Relaxed structures: amorphous In77Si17Ge6 oxide

A learned potential made each cell by melting and quenching, and DFT then relaxed it at 0 K.

A cell of the glass, with its volume free (Ge2In30O63Si7), relaxed in r2SCAN+rVV10:
102
Lattice="10.9569 0 0 0 10.9569 0 0 0 10.9569" pbc="T T T"
O 9.479 2.243 0.049
O 7.851 4.837 0.103
In 6.296 3.466 0.164
O 2.384 3.838 0.49
O 6.066 9.75 0.514
O 2.175 6.927 0.611
O 5.333 7.275 0.597
Si 6.643 8.259 0.849
O 3.153 9.919 0.77
O 7.147 1.758 1.012
Ge 4.715 10.766 1.044
O 10.928 9.703 1.095
In 9.555 4.131 1.326
In 3.851 5.769 1.416
In 0.275 7.528 1.4
O 5.246 4.266 1.679
In 1.457 0.237 1.828
Si 1.95 3.378 2.011
O 2.61 1.937 2.247
O 10.033 6.026 2.24
O 7.507 8.188 2.204
O 0.323 3.404 2.358
O 5.088 0.201 2.686
O 8.139 3.831 2.833
In 9.591 9.886 2.791
O 7.85 10.858 2.836
O 2.424 4.664 2.911
O 10.675 0.731 3.2
In 7.806 1.856 3.216
O 4.641 6.221 3.309
O 10.847 8.283 3.379
In 6.271 4.734 3.467
O 2.197 10.377 3.567
O 4.619 8.761 3.775
In 6.572 9.543 3.827
In 9.095 6.94 3.922
O 6.112 2.452 4.193
In 0.744 4.478 4.246
Si 4.137 7.346 4.326
In 3.896 0.196 4.437
O 7.224 6.336 4.506
O 2.522 7.236 4.675
O 8.537 8.944 4.665
Si 10.722 1.298 4.751
In 1.372 9.01 4.832
O 9.157 1.765 5.025
O 0.854 2.447 5.108
O 10.073 5.441 5.191
O 5.297 4.478 5.412
O 3.796 2.162 5.461
Si 5.295 2.85 5.528
O 5.644 10.515 5.476
O 0.157 10.951 5.701
O 4.659 7.149 5.929
O 1.617 4.786 6.063
O 2.922 9.903 6.24
O 0.104 8.346 6.31
In 9.44 9.777 6.379
O 7.849 4.342 6.545
In 6.499 6.006 6.452
In 2.802 6.313 6.718
In 2.341 3.009 6.844
Ge 9.506 4.859 6.772
O 6.024 2.313 6.898
In 4.925 9.217 6.948
In 8.173 2.153 6.961
O 8.074 0.118 7.224
O 9.987 3.308 7.495
O 3.762 4.558 7.529
O 6.696 7.95 7.59
In 1.645 10.862 7.565
O 9.479 6.186 7.944
O 3.151 1.317 8.16
In 0.05 7.745 8.286
O 10.916 0.832 8.397
O 6.04 5.378 8.538
O 1.723 6.596 8.452
O 9.56 9.213 8.481
In 5.342 1.314 8.62
O 3.984 8.074 8.572
O 5.613 10.272 8.662
In 7.592 9.714 8.85
O 1.699 3.417 8.891
Si 4.599 4.669 8.876
O 1.341 9.422 9.119
O 7.343 1.99 9.383
In 10.761 2.685 9.397
In 5.681 7.251 9.393
O 4.834 3.221 9.566
In 1.616 5.279 10.032
O 3.903 5.589 10.023
In 8.963 6.141 10.006
In 10.646 10.455 10.057
In 2.805 2.062 10.234
In 2.832 8.492 10.223
O 10.597 4.629 10.41
O 10.555 7.387 10.386
O 7.518 7.902 10.396
O 8.551 10.802 10.478
Si 8.122 1.391 10.716
O 4.598 1.113 10.813
O 1.08 1.08 10.867

A cell of the glass, with its volume free (Ge3In30O63Si6), relaxed in r2SCAN+rVV10:
102
Lattice="11.0289 0 0 0 11.0289 0 0 0 11.0289" pbc="T T T"
Ge 8.251 8.33 0.007
O 9.266 9.751 0.045
O 9.817 1.248 0.127
O 0.65 4.347 0.318
In 1.612 0.909 0.365
In 10.659 6.128 0.371
In 2.175 8.527 0.354
O 7.344 0.421 0.814
O 6.754 8.813 0.784
O 4.092 9.114 0.849
Si 8.91 0.088 0.858
In 7.23 4.68 0.864
O 2.814 2.622 1.13
In 2.442 4.782 1.144
O 8.935 7.124 1.128
In 10.236 3.078 1.231
O 5.595 3.473 1.271
O 4.742 0.7 1.371
O 1.349 6.993 1.549
In 5.261 7.471 1.498
O 1.909 10.308 1.883
O 0.601 1.638 2.232
In 6.412 1.784 2.17
O 8.21 3.024 2.202
O 3.833 5.972 2.188
O 6.641 6.05 2.399
O 9.352 10.948 2.405
In 3.894 10.352 2.656
O 10.311 4.678 2.787
In 0.273 10.442 3.127
In 2.505 2.275 3.192
O 1.888 4.298 3.283
In 8.361 7.184 3.252
In 2.431 7.238 3.435
O 4.341 8.452 3.365
In 4.906 4.998 3.742
O 9.851 8.716 3.651
O 6.367 0.656 3.934
Si 0.467 4.807 3.923
O 4.43 3.027 3.992
In 8.983 3.424 4.134
O 7.081 8.625 4.087
In 8.075 10.45 4.053
O 3.246 0.603 4.236
O 0.692 6.331 4.42
O 1.612 8.983 4.392
O 9.198 1.421 4.593
O 8.694 5.743 4.76
O 3.609 6.344 4.935
O 0.484 0.193 5.093
O 11.001 3.747 5.064
In 5.373 7.936 5.125
O 7.261 3.671 5.237
O 6.096 5.98 5.198
In 10.88 8.088 5.335
In 5.182 1.663 5.389
Si 10.09 0.694 5.734
Si 7.442 5.222 5.708
In 2.514 10.341 5.836
O 9.126 10.372 5.919
O 3.897 8.645 6.546
O 4.54 11.001 6.493
O 9.549 7.563 6.823
In 2.881 6.734 6.854
O 10.406 1.637 7
In 0.701 3.398 7.043
O 1.165 8.032 7.091
O 6.388 8.35 7.083
O 5.771 2.443 7.197
O 2.393 2.244 7.296
O 1.491 5.301 7.263
O 7.589 5.458 7.31
In 8.363 9.123 7.553
Ge 5.184 9.709 7.559
O 1.885 10.756 7.805
O 6.826 10.747 7.883
In 10.826 6.316 7.954
O 10.216 4.34 8.151
O 4.358 6.1 8.209
Ge 6.567 1.429 8.322
Si 2.156 1.2 8.508
O 9.879 10.146 8.478
O 8.167 2.09 8.698
In 6.37 6.608 8.675
In 0.633 9.183 8.74
In 8.375 4.154 8.924
In 9.932 1.06 9.002
O 4.763 9.462 9.208
O 0.827 1.674 9.412
O 7.913 7.872 9.377
O 10.761 7.381 9.74
O 3.196 1.16 9.773
O 6.688 4.816 9.829
Si 3.832 6.12 9.777
O 5.813 1.382 9.894
O 2.519 7.048 9.908
O 3.538 4.608 10.334
O 5.127 6.759 10.545
O 1.197 10.053 10.47
In 4.403 2.671 10.739
In 5.515 10.455 10.864
O 9.119 4.496 10.998

A cell of the glass, with its volume free (Ge2In30O63Si7), relaxed in r2SCAN+rVV10:
102
Lattice="10.9827 0 0 0 10.9827 0 0 0 10.9827" pbc="T T T"
O 10.18 8.788 0.023
In 2.647 6.58 0.06
O 0.368 3.719 0.634
O 2.223 2.017 0.738
O 6.881 3.734 0.678
In 5.704 7.317 0.909
In 4.865 4.015 1.005
O 8.98 5.563 0.961
In 8.3 8.97 0.989
O 2.85 4.658 1.116
O 0.842 6.734 1.14
Si 1.817 3.457 1.298
O 1.909 9.825 1.263
O 10.557 0.605 1.386
O 3.674 7.681 1.534
O 7.52 1.204 1.592
O 4.965 1.781 1.792
In 3.185 0.636 1.977
In 10.723 5.225 2.03
O 6.558 8.772 2.097
O 5.945 5.68 2.228
In 0.099 9.654 2.351
In 7.75 4.457 2.452
Si 6.348 1.584 2.627
O 9.506 8.328 2.594
Ge 3.187 8.6 2.937
O 1.529 3.465 2.978
O 9.675 3.472 3.042
O 4.062 10.11 3.07
In 10.667 1.629 3.178
O 4.169 3.814 3.336
O 1.707 0.816 3.489
O 6.773 2.896 3.538
O 1.572 8.517 3.629
O 6.417 0.494 3.83
In 4.797 5.747 3.906
O 10.69 5.894 3.98
In 5.976 9.457 3.974
Si 2.726 3.884 4.064
O 4.298 7.791 4.136
O 10.383 10.694 4.231
In 8.879 7.265 4.273
O 8.057 5.353 4.401
O 2.589 5.471 4.429
O 7.707 8.817 4.946
In 9.911 4.199 5.039
In 1.191 6.929 5.04
In 1.241 0.412 5.44
O 10.907 2.255 5.434
O 2.756 2.972 5.411
In 6.691 1.916 5.462
O 5.581 6.086 5.731
O 4.61 1.266 5.837
O 10.338 7.831 5.849
In 9.226 9.867 5.894
O 5.134 9.626 5.968
O 8.44 3.328 6.328
In 4.419 7.674 6.395
O 7.996 0.628 6.46
In 7.09 4.935 6.497
O 5.521 3.368 6.553
O 2.365 7.6 6.611
Si 3.893 2.894 6.664
O 0.062 5.347 6.7
O 2.763 10.501 6.7
Si 4.367 10.882 6.685
O 8.306 6.656 6.872
O 0.047 10.475 6.983
In 9.854 1.918 7.227
O 3.391 4.468 7.356
Ge 10.014 6.689 7.391
In 1.571 9.074 7.809
O 3.27 1.989 7.865
In 1.447 4.343 8.145
O 8.233 9.227 8.067
O 5.121 10.95 8.149
O 5.159 7.224 8.25
In 7.239 0.053 8.404
O 10.8 7.973 8.426
In 7.199 7.394 8.582
O 0.209 2.803 8.652
O 6.895 5.062 8.675
O 9.314 0.799 8.807
In 4.785 5.114 8.82
O 9.511 5.825 9.047
In 9.947 9.894 9.29
O 1.492 5.877 9.478
In 4.383 1.463 9.578
O 2.323 8.672 9.788
O 0.956 10.862 9.846
O 6.579 1.45 9.887
O 4.378 3.431 10.035
In 8.23 4.473 10.234
In 10.706 6.856 10.383
In 10.965 1.762 10.546
O 7.306 7.668 10.609
Si 2.18 10.065 10.635
O 8.938 2.463 10.706
O 4.639 6.009 10.695
O 8.19 10.666 10.7
O 3.566 10.929 10.735
Si 7.81 1.285 10.981

A cell of the glass, with its volume free (Ge2In30O63Si7), relaxed in r2SCAN+rVV10:
102
Lattice="10.9729 0 0 0 10.9729 0 0 0 10.9729" pbc="T T T"
In 1.69 0.242 0.246
O 2.688 2.199 0.308
In 4.967 9.304 0.329
O 0.339 3.93 0.489
O 3.994 4.681 0.544
In 10.657 8.199 1.013
O 3.468 10.618 1.034
Si 0.673 5.376 1.078
In 5.609 5.902 1.133
O 4.25 7.464 1.088
O 8.874 9.511 1.134
O 5.245 2.347 1.7
In 10.151 2.656 1.71
O 10.361 6.227 1.657
O 7.209 7.211 1.879
O 0.306 0.693 1.954
In 3.175 3.491 1.999
O 8.498 3.946 1.95
O 5.993 10.07 2.036
O 1.805 5.282 2.208
In 4.553 0.507 2.576
In 8.462 5.796 2.63
In 9.443 10.663 2.766
In 6.904 2.877 2.868
O 8.664 1.618 2.996
O 6.192 4.928 3.005
O 10.643 8.72 3.069
O 2.97 1.798 3.197
In 6.632 8.602 3.355
O 0.002 3.344 3.675
O 4.498 7.527 3.673
In 1.5 0.491 3.849
O 2.941 9.889 3.825
O 3.353 4.345 4.022
In 1.277 4.919 4.179
O 8.15 9.899 4.229
O 5.614 1.622 4.271
O 9.399 6.567 4.329
Si 10.498 7.811 4.422
In 4.99 5.715 4.513
Si 3.876 8.782 4.54
O 10.491 0.288 4.679
O 0.915 6.986 4.743
In 9.594 2.329 4.919
O 5.324 9.539 4.869
In 3.887 2.631 5.213
O 8.023 3.815 5.191
O 6.863 7.131 5.174
O 2.324 1.307 5.639
In 6.272 0.214 5.734
O 10.124 8.738 5.694
Ge 9.197 10.338 5.815
O 3.289 8.077 5.887
O 8.246 1.064 6
O 4.986 4.368 6.087
In 8.399 5.752 6.092
O 1.493 4.766 6.252
O 10.902 2.502 6.708
In 1.625 7.078 6.749
Ge 6.937 8.127 6.694
O 7.577 9.759 6.713
In 6.947 3.203 6.904
O 5.354 1.883 6.966
Si 0.299 4.027 7.097
O 9.986 4.996 7.145
In 1.341 0.568 7.264
O 10.211 10.796 7.34
O 4.914 10.522 7.416
O 8.31 7.366 7.544
O 5.548 7.653 7.601
O 1.696 9.491 7.586
O 6.952 5.125 7.696
In 3.779 8.851 7.852
In 4.821 5.388 8.024
O 0.162 7.304 8.141
Si 4.677 0.955 8.207
O 3.066 6.563 8.248
O 3.078 1.216 8.355
O 8.159 2.725 8.58
O 0.767 4.123 8.665
In 10.876 9.231 8.753
In 9.561 1.196 8.932
O 4.01 3.682 8.908
In 10.574 5.784 9.307
In 7.411 6.668 9.333
O 0.676 1.122 9.357
In 2.147 2.861 9.447
O 5.448 1.082 9.601
O 9.045 10.257 9.576
O 3.565 8.86 9.844
O 8.813 5.03 9.966
O 5.537 6.197 9.955
Si 8.202 3.489 10.091
O 9.228 7.768 10.262
O 6.835 8.808 10.282
In 3.242 6.823 10.385
In 4.967 2.838 10.627
Si 8.363 9.191 10.588
O 6.779 3.789 10.737
O 0.695 9.42 10.722
O 9.164 2.332 10.769
O 1.13 6.368 10.804

A cell of the glass, with its volume free (Ge3In30O63Si6), relaxed in r2SCAN+rVV10:
102
Lattice="11.054 0 0 0 11.054 0 0 0 11.054" pbc="T T T"
O 9.837 4.969 0.087
O 1.971 6.679 0.144
O 4.69 0.884 0.377
O 10.858 8.096 0.484
O 2.304 9.141 0.513
In 8.712 3.212 0.599
O 1.947 3.913 0.598
Ge 6.414 0.947 0.832
O 9.923 10.684 0.889
Si 1.319 7.937 1.071
O 10.57 2.224 1.174
In 3.47 5.328 1.208
O 4.449 7.099 1.175
In 3.006 10.957 1.349
O 6.661 2.55 1.541
In 9.159 8.857 1.45
O 7.45 7.666 1.934
In 5.571 8.726 1.906
O 6.853 10.611 1.89
In 1.193 3.078 2.391
In 10.044 0.763 2.61
O 8.643 3.895 2.589
O 1.391 7.6 2.622
O 2.427 1.386 2.661
O 3.939 9.772 2.847
O 0.124 4.75 3.101
O 2.937 4.659 3.152
O 9.265 6.425 3.25
O 0.328 10.339 3.287
In 7.033 2.787 3.505
Si 9.588 4.863 3.494
Ge 7.873 7.49 3.671
O 8.852 9.069 3.718
O 5.613 1.133 3.865
O 8.432 1.227 3.918
O 0.112 1.997 4.036
O 6.196 8.676 3.985
In 1.401 6.166 4.116
In 7.149 10.591 4.097
In 1.597 0.533 4.408
O 6.256 4.318 4.597
In 4.338 4.997 4.641
In 4.133 8.847 4.721
O 3.362 6.905 4.857
In 10.764 9.185 4.884
O 9.296 4.264 5.003
Ge 4.465 1.23 5.167
O 7.475 6.665 5.162
O 2.864 1.982 5.3
O 11.009 7.235 5.286
In 9.786 2.115 5.589
O 1.647 9.93 5.732
O 1.329 5.02 5.95
O 4.34 10.678 5.869
O 9.857 10.908 5.906
O 5.282 2.285 6.247
O 7.3 10.117 6.238
In 7.579 4.486 6.307
O 3.978 4.759 6.648
O 5.011 8.198 6.602
O 8.151 2.514 6.789
In 7.159 7.794 6.817
In 2.309 3.439 6.863
O 0.357 2.395 7.022
Si 8.788 10.311 7.005
In 0.126 6.275 7.103
In 3.569 6.736 7.19
O 9.256 8.732 7.301
O 1.75 7.569 7.725
In 5.302 10.112 7.749
Si 5.088 2.326 7.849
O 9.892 4.51 7.807
O 7.405 5.92 7.765
In 1.843 9.672 7.782
O 5.981 3.596 8.193
Si 10.851 3.276 8.286
O 8.713 0.059 8.367
O 3.526 2.393 8.356
O 5.796 0.982 8.459
O 6.697 8.78 8.58
In 7.844 1.921 8.81
O 3.598 9.601 8.841
O 1.175 4.011 8.851
O 4.277 6.475 9.138
O 10.518 6.736 9.058
O 0.369 10.273 9.1
O 10.102 2.345 9.392
In 8.76 5.573 9.428
In 10.131 8.744 9.401
In 5.783 5.076 9.618
O 7.658 3.856 9.977
Si 6.931 8.286 10.102
O 7.038 6.671 10.276
In 3.761 8.068 10.357
In 10.994 0.775 10.544
In 3.314 2.497 10.54
In 0.664 5.234 10.522
O 8.4 8.829 10.526
O 7.771 1.184 10.778
O 1.981 0.984 10.856
O 5.687 9.009 10.865
O 4.561 4.086 10.979

A cell of the glass, with its volume free (Ge2In30O63Si7), relaxed in r2SCAN+rVV10:
102
Lattice="10.9629 0 0 0 10.9629 0 0 0 10.9629" pbc="T T T"
O 5.413 4.423 0.014
Si 3.273 7.198 0.131
In 6.584 1 0.244
O 6.549 9.838 0.218
In 3.294 0.921 0.33
In 7.372 4.899 0.418
O 1.897 8.057 0.473
O 1.171 0.94 0.676
O 4.642 7.902 0.666
O 3.001 5.734 0.814
In 8.379 8.905 0.897
O 7.492 2.64 1.06
O 3.027 3.013 1.11
O 10.303 7.865 1.086
In 10.413 5.686 1.298
O 4.977 0.563 1.493
O 0.342 3.698 1.508
In 9.448 2.558 1.638
O 9.13 10.741 1.628
In 4.416 4.428 1.954
O 8.737 4.688 1.975
In 5.247 9.447 2.024
In 1.091 8.06 2.418
In 1.502 2.265 2.499
O 7.079 8.361 2.458
O 2.763 0.632 2.708
O 6.321 5.587 2.655
O 3.365 8.742 2.898
O 0.509 9.976 2.858
Si 10.082 10.801 2.938
O 10.568 1.418 3.081
O 0.252 6.284 3.194
O 5.439 3.142 3.355
In 4.586 1.281 3.508
Ge 6.83 7.045 3.556
O 3.55 5.34 3.732
O 5.864 10.595 3.687
In 7.394 3.976 3.771
O 2.742 2.831 4.107
In 2.263 10.203 4.098
O 8.313 2.131 4.196
O 9.284 10.202 4.239
In 3.489 7.293 4.406
O 9.884 4.37 4.484
O 8.234 6.77 4.531
O 1.581 8.279 4.644
In 7.49 0.222 4.686
Si 10.95 5.565 4.667
O 5.537 7.556 4.654
Si 2.858 4.275 4.769
O 1.418 4.904 5.113
O 3.721 0.096 5.264
In 9.161 8.264 5.625
In 9.718 2.695 5.722
O 6.877 4.138 5.805
O 10.658 6.624 5.889
O 6.373 1.076 6.249
O 3.667 4.128 6.204
O 7.419 9.39 6.16
O 0.671 1.95 6.33
In 5.37 2.822 6.501
O 3.384 7.428 6.516
O 10.543 9.315 6.644
In 5.644 8.184 6.69
In 1.362 8.188 6.755
Si 3.586 0.001 6.899
O 2.1 10.278 7.089
O 9.118 1.123 7.207
In 0.085 0.187 7.299
O 3.68 1.569 7.391
O 9.479 3.995 7.416
In 2.073 2.961 7.531
O 4.771 9.991 7.526
In 7.383 5.07 7.608
O 5.674 6.316 7.614
In 7.246 10.816 7.728
O 1.597 4.945 7.87
In 3.593 5.823 7.926
O 8.676 6.822 7.882
In 10.637 5.67 8.228
O 5.9 3.58 8.391
O 0.685 7.517 8.565
O 6.683 8.734 8.643
In 8.768 2.566 8.913
O 3.501 4.044 9.249
Ge 8.057 7.763 9.243
O 7.435 1.038 9.33
O 1.305 2.347 9.434
O 0.285 10.808 9.4
O 8.175 4.464 9.547
O 3.559 7.246 9.484
Si 4.955 3.448 9.718
O 9.176 9.013 9.783
In 4.924 9.137 9.792
In 0.327 8.739 10.15
O 3.298 10.26 10.092
O 4.872 1.917 10.17
Si 0.418 1.231 10.261
O 0.124 5.356 10.321
O 9.939 1.935 10.542
In 1.801 4.158 10.698
O 7.699 6.978 10.781
